Relaxed structures from a DFT study of interstitial H in amorphous Ga-Zn oxide (Ga:Zn = 2:1)

They can include metastable forms and reference structures, such as a clean host or a free molecule. Learned potentials proposed many of the starting structures, and made any amorphous part.

A periodic cell (Ga48HO96Zn24, charge +1), relaxed in r2SCAN:
169
Lattice="12.6909 0 0 0 12.6909 0 0 0 12.6909" pbc="T T T"
O 11.476 0.41 0.145
Ga 10.372 1.979 0.083
Ga 10.286 11.507 0.08
O 0.971 6.884 0.163
O 8.259 9.89 0.25
O 5.419 9.335 0.262
Ga 5.438 3.07 0.438
Ga 7.559 0.667 0.521
O 7.303 7.343 0.524
Ga 2.058 2.56 0.622
Ga 7.484 5.527 0.56
O 3.712 6.575 0.587
Ga 8.942 8.218 0.621
Zn 1.055 10.413 0.629
O 1.036 4.064 0.749
O 3.517 12.102 0.814
O 8.803 1.903 1.037
O 2.647 9.308 0.985
Ga 4.143 10.375 1.092
O 12.349 8.904 1.309
O 11.519 5.809 1.487
O 11.257 2.685 1.596
Zn 5.915 8.156 1.808
O 10.067 10.78 1.774
O 7.081 12.172 1.845
O 1.482 1.36 1.881
Ga 12.259 4.157 1.901
Ga 0.148 7.171 1.901
Ga 8.136 10.646 2.1
O 6.039 3.119 2.228
O 0.531 11.534 2.228
O 8.02 5.396 2.297
Ga 3.443 5.995 2.27
O 9.701 8.077 2.277
Ga 2.841 0.166 2.403
Ga 12.507 0.571 2.476
O 3.48 4.246 2.727
Ga 11.102 9.251 2.66
Zn 9.655 2.006 2.789
O 1.656 6.404 2.846
O 4.306 1.136 2.932
O 7.157 9.222 2.864
O 4.607 10.524 2.879
O 10.706 0.434 3.004
O 4.574 7.357 3.111
Ga 7.278 4.032 3.227
Zn 5.61 12.278 3.172
H 1.307 5.583 3.275
Ga 4.525 2.921 3.381
Zn 9.053 6.652 3.468
O 0.144 4.277 3.591
O 12.029 7.644 3.663
Zn 3.696 9.11 3.868
O 8.48 2.857 3.99
O 1.738 9.117 4
Ga 0.954 10.827 3.963
O 8.62 10.976 4
O 2.467 11.985 3.979
O 11.582 10.374 4.111
Ga 10.271 11.756 4.126
O 0.267 1.112 4.251
O 10.073 5.276 4.358
Zn 5.335 6.346 4.571
Ga 7.796 9.396 4.593
Ga 12.673 2.857 4.668
O 6.623 4.947 4.686
Ga 0.74 7.892 4.905
O 8.52 7.777 5.025
O 5.011 2.935 5.132
Zn 11.538 6.077 5.146
Ga 9.456 3.838 5.238
O 5.548 12.398 5.159
Zn 3.738 11.596 5.428
O 10.959 2.749 5.47
O 3.587 5.578 5.531
O 0.729 6.186 5.61
Zn 1.402 0.439 5.707
O 3.684 9.702 5.938
O 0.847 11.184 5.861
O 10.448 12.324 5.899
O 1.246 3.176 5.95
Ga 1.984 4.896 6.008
O 6.731 9.886 6.033
Zn 4.826 1.361 6.147
Ga 6.43 3.747 6.18
O 5.462 7.373 6.236
Zn 11.734 10.279 6.244
O 3.165 0.453 6.588
Ga 10.927 1.28 6.572
O 0.197 8.673 6.57
O 9.734 9.711 6.608
Ga 6.485 11.655 6.553
O 8.343 4.026 6.652
Ga 9.248 7.925 6.721
Ga 5.222 9.103 6.81
O 10.755 6.846 6.875
Zn 1.87 9.942 7.039
O 6.447 2.082 7.124
Ga 4.444 6.083 7.083
O 8.024 12.412 7.073
O 0.005 1.1 7.204
Ga 9.537 11.363 7.443
O 5.663 4.784 7.562
O 2.078 4.523 7.833
Ga 0.987 2.924 7.877
O 5.229 11.303 7.865
Ga 7.913 1.413 7.967
O 9.771 1.577 7.992
Ga 12.073 7.685 7.958
Zn 8.658 5.221 8.079
O 8.172 7.188 8.112
O 11.462 11.184 8.069
O 3.396 6.791 8.374
Zn 3.019 0.432 8.533
Ga 0.019 12.459 8.511
O 12.06 3.449 8.592
O 5.358 8.704 8.658
O 2.02 9.1 8.733
O 1.624 11.693 8.856
O 2.071 2.012 9.013
O 0.311 6.488 8.98
Ga 2.015 5.832 9.107
Ga 6.716 7.574 9.238
O 11.024 8.441 9.298
O 9.102 11.088 9.256
Ga 5.955 4.398 9.368
Ga 3.614 8.412 9.416
Zn 10.986 2.119 9.472
O 7.722 3.842 9.46
Zn 11.742 5.097 9.465
O 7.353 0.869 9.646
O 9.814 5.518 9.669
Zn 10.82 10.312 9.742
Ga 5.001 11.237 9.683
O 11.963 0.528 10.014
Zn 9.489 7.537 10.049
O 4.837 3.195 10.083
O 5.924 6.119 10.053
O 4.216 0.212 10.163
Ga 1.811 10.343 10.217
Zn 5.72 1.537 10.447
Zn 2.92 3.001 10.446
O 3.714 10.154 10.408
Ga 8.05 12.034 10.359
O 7.69 8.38 10.573
Ga 9.011 4.14 10.702
O 2.125 4.834 10.681
O 6.507 11.05 10.776
O 3.437 7.399 10.924
O 10.08 2.681 11.105
O 11.92 5.057 11.442
O 1.134 9.066 11.423
Ga 0.209 0.389 11.562
O 11.179 10.468 11.606
Zn 4.757 6.112 11.697
O 1.353 11.635 11.687
Zn 3.055 0.121 11.759
O 1.583 1.624 11.757
Ga 6.834 9.511 11.795
Zn 12.001 8.702 11.921
Ga 0.97 5.25 12.021
O 8.784 12.436 12.045
O 10.251 7.6 12.077
O 6.24 1.579 12.363
O 9.037 4.993 12.353
Ga 2.498 7.94 12.418
O 6.031 4.72 12.525
Ga 10.697 5.845 12.52
O 3.708 2.816 12.643

A periodic cell (Ga48HO96Zn24, charge +1), relaxed in HSE06:
169
Lattice="12.6909 0 0 0 12.6909 0 0 0 12.6909" pbc="T T T"
O 11.457 0.417 0.108
Ga 10.37 1.986 0.069
Ga 10.283 11.519 0.068
O 0.972 6.884 0.163
O 5.427 9.345 0.266
O 8.257 9.882 0.254
Ga 5.436 3.072 0.444
Ga 7.556 0.661 0.515
O 7.311 7.335 0.539
Ga 2.049 2.547 0.613
Ga 7.488 5.523 0.568
O 3.703 6.579 0.586
Ga 8.941 8.217 0.626
Zn 1.067 10.414 0.631
O 1.03 4.05 0.739
O 3.518 12.096 0.821
O 8.81 1.877 1.025
O 2.654 9.31 0.975
Ga 4.146 10.373 1.095
O 12.35 8.905 1.31
O 11.529 5.808 1.482
O 11.229 2.719 1.567
Zn 5.926 8.165 1.813
O 10.066 10.792 1.761
O 7.089 12.172 1.844
O 1.484 1.345 1.878
Ga 12.261 4.155 1.896
Ga 0.144 7.172 1.899
Ga 8.144 10.651 2.095
O 6.04 3.121 2.23
O 0.541 11.521 2.247
O 8.021 5.386 2.301
Ga 3.44 6.005 2.266
O 9.705 8.086 2.278
Ga 2.856 0.168 2.407
Ga 12.544 0.549 2.524
O 3.507 4.271 2.749
Ga 11.104 9.261 2.653
Zn 9.67 2.007 2.766
O 1.648 6.396 2.833
O 4.309 1.143 2.937
O 7.167 9.234 2.863
O 4.609 10.522 2.877
O 10.741 0.442 3.016
O 4.577 7.352 3.111
Ga 7.28 4.026 3.231
Zn 5.616 12.28 3.172
H 1.303 5.579 3.265
Ga 4.532 2.927 3.384
Zn 9.059 6.648 3.468
O 0.156 4.255 3.577
O 12.033 7.651 3.659
Zn 3.707 9.104 3.872
O 8.495 2.859 3.975
O 1.747 9.11 4.015
Ga 0.975 10.816 3.971
O 8.634 10.975 3.992
O 2.477 11.982 3.977
O 11.582 10.376 4.104
Ga 10.278 11.758 4.121
O 0.297 1.124 4.269
O 10.076 5.274 4.368
Zn 5.309 6.324 4.583
Ga 7.807 9.399 4.585
Ga 12.675 2.862 4.678
O 6.615 4.936 4.681
Ga 0.733 7.891 4.901
O 8.525 7.785 5.024
O 5.016 2.933 5.131
Ga 9.457 3.831 5.233
Zn 11.525 6.097 5.159
O 5.556 12.393 5.164
Zn 3.745 11.601 5.432
O 10.96 2.743 5.467
O 3.58 5.568 5.558
O 0.726 6.188 5.596
Zn 1.408 0.43 5.728
O 3.696 9.705 5.94
O 0.856 11.175 5.857
O 10.448 12.325 5.893
O 1.231 3.191 5.967
Ga 1.972 4.904 6.021
O 6.73 9.877 6.017
Zn 4.837 1.359 6.141
Ga 6.431 3.748 6.182
O 5.441 7.369 6.239
Zn 11.735 10.28 6.239
Ga 6.489 11.639 6.548
O 3.175 0.45 6.599
Ga 10.928 1.276 6.568
O 8.344 4.036 6.64
O 0.192 8.668 6.569
O 9.73 9.71 6.611
Ga 9.236 7.931 6.723
Ga 5.228 9.099 6.811
O 10.746 6.86 6.875
Zn 1.879 9.914 7.025
O 6.46 2.082 7.116
Ga 4.44 6.082 7.098
O 8.024 12.401 7.062
O 12.69 1.093 7.207
Ga 9.539 11.362 7.435
O 5.658 4.78 7.566
O 2.054 4.537 7.841
Ga 0.976 2.935 7.885
O 5.249 11.278 7.863
Ga 7.912 1.393 7.955
O 9.765 1.57 7.977
Ga 12.059 7.691 7.958
Zn 8.644 5.222 8.082
O 8.16 7.191 8.108
O 11.457 11.186 8.062
O 3.39 6.786 8.386
Zn 2.999 0.436 8.544
Ga 0.011 12.454 8.51
O 12.052 3.446 8.598
O 5.354 8.689 8.653
O 2.032 9.106 8.733
O 1.611 11.698 8.874
O 2.072 2.03 9.007
O 0.298 6.494 8.971
Ga 2 5.843 9.11
Ga 6.713 7.573 9.244
O 9.099 11.103 9.245
O 11.01 8.443 9.292
Ga 5.953 4.402 9.37
Ga 3.616 8.411 9.419
Zn 10.973 2.11 9.466
O 7.718 3.869 9.47
Zn 11.74 5.096 9.472
O 7.349 0.865 9.634
O 9.812 5.522 9.67
Zn 10.803 10.311 9.735
Ga 5.002 11.234 9.676
O 11.972 0.533 10.007
O 5.915 6.121 10.049
O 4.842 3.198 10.087
Zn 9.489 7.532 10.059
O 4.219 0.204 10.161
Ga 1.817 10.339 10.217
Ga 8.042 12.033 10.35
Zn 2.923 3.025 10.433
O 3.716 10.156 10.399
Zn 5.718 1.534 10.454
O 7.681 8.373 10.581
Ga 9.012 4.153 10.703
O 2.111 4.848 10.681
O 6.509 11.039 10.762
O 3.443 7.412 10.93
O 10.072 2.692 11.097
O 11.919 5.067 11.447
O 1.135 9.068 11.42
Ga 0.207 0.384 11.556
O 11.164 10.469 11.6
Zn 4.758 6.118 11.703
O 1.346 11.632 11.689
Zn 3.05 0.109 11.76
O 1.586 1.608 11.758
Ga 6.838 9.516 11.798
Zn 11.998 8.717 11.93
Ga 0.964 5.251 12.029
O 8.765 12.421 12.037
O 10.249 7.596 12.089
O 6.241 1.584 12.369
O 9.036 5 12.352
Ga 2.494 7.94 12.415
O 6.033 4.721 12.54
Ga 10.696 5.845 12.525
O 3.705 2.816 12.666

A periodic cell (Ga48O96Zn24), relaxed in r2SCAN:
168
Lattice="12.6909 0 0 0 12.6909 0 0 0 12.6909" pbc="T T T"
O 11.49 0.413 0.145
Ga 10.394 1.99 0.071
Ga 10.31 11.507 0.09
O 5.424 9.31 0.252
O 8.269 9.867 0.255
Ga 7.588 0.663 0.532
Ga 5.447 3.053 0.452
O 3.636 6.528 0.52
O 7.312 7.322 0.535
Ga 2.063 2.546 0.622
Ga 7.488 5.508 0.567
Ga 8.957 8.194 0.622
Zn 1.006 10.363 0.581
O 1.093 4.085 0.744
O 3.549 12.104 0.812
O 2.637 9.294 0.912
O 8.833 1.893 1.042
Ga 4.128 10.357 1.046
O 12.319 8.9 1.205
O 11.528 5.78 1.44
O 11.268 2.743 1.547
Ga 0.146 7.156 1.72
Zn 5.936 8.157 1.811
O 10.077 10.785 1.779
O 7.097 12.162 1.845
O 1.492 1.327 1.873
Ga 12.329 4.173 1.927
Ga 8.155 10.636 2.103
O 6.075 3.08 2.234
Ga 3.347 6.019 2.231
O 0.55 11.481 2.231
O 8.073 5.373 2.293
O 9.695 8.086 2.284
Ga 2.859 0.135 2.41
Ga 12.541 0.511 2.481
Ga 11.149 9.214 2.641
O 3.541 4.27 2.676
O 1.667 6.655 2.718
Zn 9.734 2.047 2.771
O 4.633 10.517 2.823
O 4.308 1.134 2.942
O 7.165 9.223 2.879
O 10.734 0.436 2.987
O 4.578 7.347 3.065
Ga 7.314 4.011 3.216
Zn 5.613 12.262 3.164
Ga 4.534 2.927 3.369
Zn 9.107 6.638 3.465
O 0.147 4.205 3.615
O 12.037 7.64 3.561
Zn 3.76 9.123 3.833
O 8.56 2.893 3.979
Ga 0.956 10.781 3.982
O 8.634 10.976 4.003
O 2.489 11.938 3.976
O 1.825 9.127 4.066
O 11.586 10.354 4.098
Ga 10.296 11.744 4.104
O 0.278 1.041 4.261
Ga 1.066 7.498 4.296
O 10.146 5.359 4.454
Zn 5.3 6.276 4.496
Ga 7.832 9.393 4.599
Ga 12.669 2.79 4.656
O 6.63 4.922 4.661
O 8.546 7.77 5.033
O 5.013 2.926 5.123
Ga 9.518 3.877 5.242
O 5.547 12.357 5.156
Zn 11.544 6.307 5.267
O 10.967 2.725 5.481
O 3.561 5.55 5.466
Zn 3.725 11.563 5.467
O 0.772 6.225 5.574
Zn 1.4 0.384 5.727
O 1.26 3.117 5.93
Ga 1.945 4.855 5.918
O 3.742 9.655 5.912
O 0.856 11.14 5.861
O 10.444 12.314 5.881
O 6.749 9.859 6.047
Zn 4.836 1.337 6.117
Ga 6.451 3.733 6.161
O 5.481 7.282 6.183
Zn 11.747 10.178 6.232
O 3.172 0.442 6.579
Ga 10.926 1.255 6.571
O 8.36 4.042 6.633
O 9.715 9.698 6.621
Ga 6.473 11.63 6.57
Ga 9.229 7.921 6.744
O 0.134 8.651 6.695
Ga 5.256 8.998 6.747
Zn 1.833 9.677 6.871
Ga 4.412 6.027 7.029
O 10.723 6.851 7.02
O 6.467 2.068 7.093
O 8.023 12.396 7.056
O 0.003 1.075 7.205
Ga 9.547 11.364 7.422
O 5.635 4.743 7.537
Ga 0.998 2.917 7.849
O 2.039 4.548 7.766
O 5.228 11.41 7.901
Ga 7.914 1.389 7.956
O 9.771 1.554 7.989
Zn 8.686 5.224 8.064
O 8.161 7.183 8.131
Ga 12.085 7.734 8.07
O 11.445 11.177 8.064
O 3.409 6.781 8.33
Zn 3.04 0.421 8.524
Ga 0.016 12.434 8.508
O 12.064 3.432 8.567
O 5.38 8.699 8.606
O 2.098 9.144 8.686
O 1.627 11.758 8.937
O 2.107 2.026 8.97
Ga 2.023 5.828 9.069
O 0.314 6.485 9.053
Ga 6.702 7.562 9.244
O 9.08 11.082 9.24
Ga 5.951 4.385 9.341
O 7.715 3.829 9.427
Zn 11.736 5.075 9.442
Ga 3.643 8.42 9.375
Zn 10.994 2.106 9.46
O 11.085 8.435 9.508
O 7.359 0.868 9.643
O 9.808 5.5 9.675
Zn 10.802 10.358 9.749
Ga 5.011 11.267 9.703
O 11.954 0.514 10.012
O 5.925 6.098 10.047
O 4.847 3.195 10.096
Zn 9.467 7.515 10.079
O 4.217 0.234 10.191
Ga 1.853 10.36 10.185
Zn 2.929 2.973 10.433
O 3.75 10.154 10.419
Ga 8.059 12.038 10.364
Zn 5.732 1.537 10.463
O 2.144 4.803 10.633
O 7.673 8.372 10.578
Ga 8.993 4.105 10.682
O 6.518 11.058 10.793
O 3.46 7.394 10.869
O 10.049 2.64 11.078
O 1.145 9.078 11.345
O 11.899 4.938 11.423
Ga 0.215 0.376 11.553
O 11.192 10.477 11.606
O 1.566 1.646 11.74
Zn 4.743 6.087 11.684
Zn 11.985 8.648 11.703
O 1.366 11.64 11.716
Zn 3.052 0.136 11.777
Ga 6.841 9.512 11.801
Ga 0.959 5.19 11.954
O 8.798 12.423 12.048
O 10.231 7.534 12.076
O 9.016 4.944 12.338
Ga 2.483 7.921 12.346
O 6.282 1.585 12.363
O 6.021 4.713 12.549
Ga 10.69 5.773 12.489
O 3.729 2.729 12.653
O 0.909 6.875 12.667

A periodic cell (Ga48HO96Zn24, charge -1), relaxed in r2SCAN:
169
Lattice="12.6909 0 0 0 12.6909 0 0 0 12.6909" pbc="T T T"
O 11.582 0.569 0.232
O 3.925 2.305 0.189
Ga 10.461 11.627 0.161
H 11.427 3.383 0.32
O 3.254 6.142 0.26
O 5.372 9.25 0.305
O 8.208 9.877 0.294
Ga 5.557 3.036 0.47
Ga 7.809 0.799 0.555
Ga 7.476 5.526 0.603
O 7.311 7.334 0.596
Zn 1.021 10.47 0.596
Ga 8.936 8.22 0.678
O 1.135 4.176 0.805
Ga 2.292 2.734 0.885
O 3.627 11.997 0.943
O 2.591 9.169 1.002
O 9.071 2.002 1.124
Ga 4.115 10.256 1.164
O 12.353 8.901 1.335
O 11.549 5.735 1.525
O 10.091 10.736 1.75
O 1.594 1.361 1.918
Ga 0.203 7.161 1.884
Zn 5.906 8.12 1.904
O 7.25 12.326 1.902
Ga 12.37 4.113 1.971
Ga 3.245 5.718 2.024
Ga 8.187 10.677 2.099
O 0.54 11.559 2.24
O 6.085 3.094 2.287
O 8.077 5.365 2.328
Ga 2.883 0.141 2.445
O 3.309 3.899 2.419
O 9.66 8.097 2.35
Ga 12.509 0.633 2.518
O 11.728 2.489 2.565
O 1.842 6.757 2.659
O 4.631 6.844 2.741
Ga 11.115 9.226 2.678
Zn 9.8 1.953 2.943
O 7.092 9.323 2.861
O 10.682 0.274 3.05
O 4.383 1.082 2.987
Zn 2.945 8.417 2.96
O 4.347 9.827 2.961
Zn 6.007 0.069 3.28
Ga 7.33 4.02 3.28
Ga 4.521 2.879 3.361
Zn 9.04 6.666 3.551
O 12.017 7.585 3.64
O 0.266 4.415 3.701
O 8.49 2.811 4.045
Ga 0.916 10.873 4.018
O 8.605 10.971 4.024
O 2.546 11.899 3.977
O 1.607 9.148 4.182
O 11.586 10.312 4.152
Ga 10.281 11.671 4.22
O 0.34 0.966 4.335
Ga 12.593 2.751 4.483
O 10.023 5.292 4.47
Zn 5.178 6.201 4.452
Zn 11.808 5.77 4.585
Ga 7.706 9.438 4.593
Zn 4.059 10.862 4.63
O 6.615 4.919 4.715
O 8.465 7.844 5.045
O 5.037 2.873 5.085
Ga 0.532 7.976 5.068
O 5.57 12.248 5.081
Ga 9.447 3.808 5.312
O 10.922 2.675 5.434
O 3.484 5.422 5.403
Zn 1.603 0.414 5.694
O 0.63 6.258 5.726
Ga 1.811 4.859 5.845
O 1.093 3.152 5.873
O 0.844 11.227 5.916
O 10.471 12.258 5.976
Zn 4.806 1.249 6.074
O 5.321 7.21 6.118
O 6.653 9.826 6.085
Ga 6.426 3.728 6.206
O 3.699 9.833 6.211
Zn 11.773 10.419 6.411
Ga 10.942 1.244 6.58
Ga 6.376 11.597 6.641
O 3.158 0.66 6.698
O 8.349 4.087 6.733
O 12.635 8.693 6.683
Ga 5.154 8.902 6.726
O 9.73 9.758 6.72
Ga 9.143 8.03 6.757
O 6.474 2.033 7.046
Ga 4.26 5.956 7.001
O 10.472 6.785 7.127
O 7.975 12.343 7.071
Zn 2.014 10.221 7.153
O 12.661 1.119 7.258
O 5.491 4.686 7.539
Ga 9.511 11.394 7.552
O 2.028 4.511 7.708
Ga 0.903 2.901 7.783
Zn 9.004 5.488 7.846
Ga 7.873 1.343 7.977
O 9.738 1.496 7.975
Ga 11.879 7.671 8.029
O 5.246 11.668 8.044
O 8.032 7.273 8.099
O 11.467 11.29 8.225
O 3.308 6.807 8.308
O 11.979 3.478 8.528
Zn 3.105 0.539 8.59
O 5.313 8.693 8.59
Ga 0.06 12.573 8.628
O 1.978 9.203 8.785
O 1.673 11.778 8.877
O 1.903 2 9.02
Ga 1.897 5.822 8.967
O 0.204 6.487 8.978
Ga 5.852 4.386 9.339
Ga 6.629 7.569 9.258
Zn 10.938 2.134 9.437
Ga 3.574 8.484 9.356
O 9.098 11.084 9.361
Zn 11.655 5.072 9.488
O 10.987 8.449 9.491
O 7.488 3.629 9.588
O 7.323 0.808 9.658
O 9.689 5.509 9.691
Zn 10.851 10.356 9.85
Ga 5.027 11.402 9.813
O 5.844 6.096 10.043
O 12.033 0.657 10.138
O 4.697 3.275 10.213
Zn 9.411 7.539 10.152
O 4.245 0.365 10.304
Ga 1.887 10.501 10.277
Zn 2.75 3.007 10.391
O 3.761 10.233 10.409
Zn 5.794 1.688 10.467
Ga 8.061 12.043 10.467
Ga 8.849 4.109 10.647
O 2.058 4.879 10.576
O 7.597 8.349 10.621
O 3.494 7.539 10.908
O 6.514 11.082 10.911
O 9.863 2.595 10.967
O 11.905 5.049 11.42
O 1.143 9.261 11.482
Ga 0.368 0.62 11.649
Zn 4.623 6.024 11.6
O 11.276 10.505 11.704
O 1.496 11.847 11.767
O 1.66 1.925 11.87
Zn 12.002 8.64 11.931
Ga 6.785 9.487 11.855
Zn 3.245 0.411 12.008
Ga 0.976 5.267 11.989
O 8.902 12.456 12.106
O 10.217 7.54 12.156
O 6.549 1.719 12.335
O 8.983 4.955 12.333
Ga 2.365 7.918 12.296
O 5.956 4.759 12.646
Ga 10.678 5.756 12.557
O 0.732 6.981 12.647
Ga 10.493 2.187 12.662

A periodic cell (Ga48HO96Zn24, charge -1), relaxed in HSE06:
169
Lattice="12.6909 0 0 0 12.6909 0 0 0 12.6909" pbc="T T T"
Ga 10.453 11.628 0.146
O 11.569 0.564 0.197
O 3.928 2.318 0.191
H 11.424 3.387 0.308
O 3.262 6.155 0.266
O 5.382 9.265 0.307
O 8.208 9.871 0.298
Ga 7.809 0.793 0.549
Ga 5.559 3.039 0.476
Ga 7.48 5.526 0.611
O 7.315 7.33 0.608
Zn 1.038 10.478 0.598
Ga 8.933 8.219 0.685
O 1.135 4.16 0.794
Ga 2.294 2.724 0.881
O 3.62 11.991 0.947
O 2.596 9.172 0.998
O 9.079 1.983 1.115
Ga 4.117 10.255 1.164
O 12.356 8.902 1.335
O 11.565 5.724 1.522
O 10.09 10.747 1.74
O 1.606 1.357 1.921
Ga 0.206 7.162 1.881
Zn 5.907 8.131 1.907
O 7.261 12.329 1.903
Ga 12.379 4.098 1.965
Ga 3.251 5.724 2.023
Ga 8.192 10.68 2.098
O 6.084 3.101 2.29
O 8.072 5.363 2.334
O 0.547 11.565 2.254
Ga 2.891 0.142 2.449
O 3.318 3.909 2.42
O 9.664 8.105 2.352
Ga 12.527 0.637 2.547
O 11.739 2.477 2.549
O 1.843 6.756 2.649
Ga 11.116 9.233 2.669
O 4.629 6.847 2.752
Zn 9.81 1.947 2.93
O 7.099 9.332 2.861
O 4.388 1.086 2.983
Zn 2.942 8.416 2.958
O 4.349 9.825 2.954
O 10.705 0.275 3.07
Zn 6.018 0.084 3.281
Ga 7.33 4.019 3.284
Ga 4.52 2.882 3.358
Zn 9.042 6.667 3.558
O 12.023 7.587 3.63
O 0.258 4.4 3.693
O 8.503 2.819 4.031
Ga 0.927 10.868 4.019
O 8.617 10.965 4.019
O 2.553 11.897 3.976
O 11.588 10.308 4.143
O 1.606 9.143 4.188
Ga 10.288 11.665 4.219
O 0.366 0.988 4.343
Ga 12.594 2.757 4.498
O 10.026 5.295 4.481
Zn 5.161 6.19 4.466
Zn 11.816 5.769 4.553
Ga 7.714 9.441 4.588
Zn 4.068 10.858 4.626
O 6.605 4.909 4.713
O 8.461 7.85 5.047
O 5.038 2.872 5.078
Ga 0.522 7.978 5.065
O 5.578 12.247 5.08
Ga 9.449 3.807 5.307
O 10.918 2.667 5.43
O 3.479 5.414 5.433
Zn 1.611 0.404 5.704
O 0.63 6.261 5.707
O 1.075 3.173 5.891
Ga 1.804 4.87 5.871
O 0.847 11.221 5.912
O 10.471 12.254 5.973
Zn 4.808 1.251 6.069
O 5.303 7.209 6.125
O 6.649 9.823 6.071
Ga 6.425 3.728 6.208
O 3.713 9.832 6.209
Zn 11.773 10.417 6.413
Ga 10.939 1.238 6.576
Ga 6.378 11.588 6.633
O 3.164 0.667 6.708
O 8.349 4.092 6.72
O 12.618 8.683 6.677
Ga 5.16 8.9 6.73
O 9.72 9.755 6.722
Ga 9.13 8.031 6.759
O 6.484 2.033 7.035
Ga 4.261 5.955 7.019
O 10.453 6.79 7.133
Zn 2.034 10.222 7.149
O 7.975 12.336 7.061
O 12.651 1.118 7.262
O 5.492 4.683 7.544
Ga 9.509 11.391 7.543
O 2.006 4.519 7.724
Ga 0.886 2.909 7.793
Zn 8.99 5.494 7.847
Ga 7.87 1.328 7.965
O 9.731 1.49 7.962
Ga 11.861 7.668 8.024
O 5.268 11.648 8.043
O 8.012 7.275 8.089
O 11.462 11.289 8.22
O 3.304 6.799 8.322
O 11.966 3.476 8.538
Zn 3.084 0.549 8.599
O 5.309 8.681 8.589
Ga 0.053 12.566 8.622
O 1.992 9.208 8.783
O 1.663 11.777 8.884
O 1.898 2.017 9.019
Ga 1.884 5.831 8.976
O 0.192 6.488 8.966
Ga 5.853 4.389 9.344
Ga 6.628 7.57 9.263
O 9.095 11.101 9.349
Zn 10.925 2.121 9.432
Ga 3.576 8.481 9.361
Zn 11.649 5.073 9.493
O 10.97 8.446 9.479
O 7.323 0.812 9.649
O 7.486 3.647 9.605
O 9.682 5.51 9.694
Zn 10.832 10.347 9.839
Ga 5.028 11.401 9.807
O 5.838 6.099 10.038
O 12.044 0.66 10.128
O 4.699 3.275 10.204
Zn 9.413 7.529 10.168
O 4.248 0.358 10.303
Ga 1.893 10.495 10.276
Zn 2.749 3.023 10.386
O 3.763 10.235 10.399
Zn 5.792 1.687 10.475
Ga 8.054 12.047 10.455
O 2.046 4.891 10.583
O 7.591 8.344 10.628
Ga 8.851 4.114 10.656
O 3.498 7.551 10.916
O 6.519 11.076 10.898
O 9.867 2.605 10.967
O 11.902 5.061 11.426
O 1.147 9.258 11.48
Ga 0.369 0.612 11.64
Zn 4.628 6.034 11.605
O 11.259 10.501 11.694
O 1.489 11.838 11.764
O 1.672 1.902 11.873
Zn 12.003 8.654 11.947
Ga 6.791 9.494 11.855
Zn 3.242 0.407 12.008
Ga 0.967 5.268 11.996
O 8.888 12.447 12.097
O 10.215 7.534 12.171
O 6.545 1.718 12.346
O 8.984 4.96 12.339
Ga 2.365 7.918 12.298
Ga 10.678 5.753 12.567
Ga 10.496 2.178 12.655
O 5.965 4.758 12.654
O 0.738 6.98 12.652
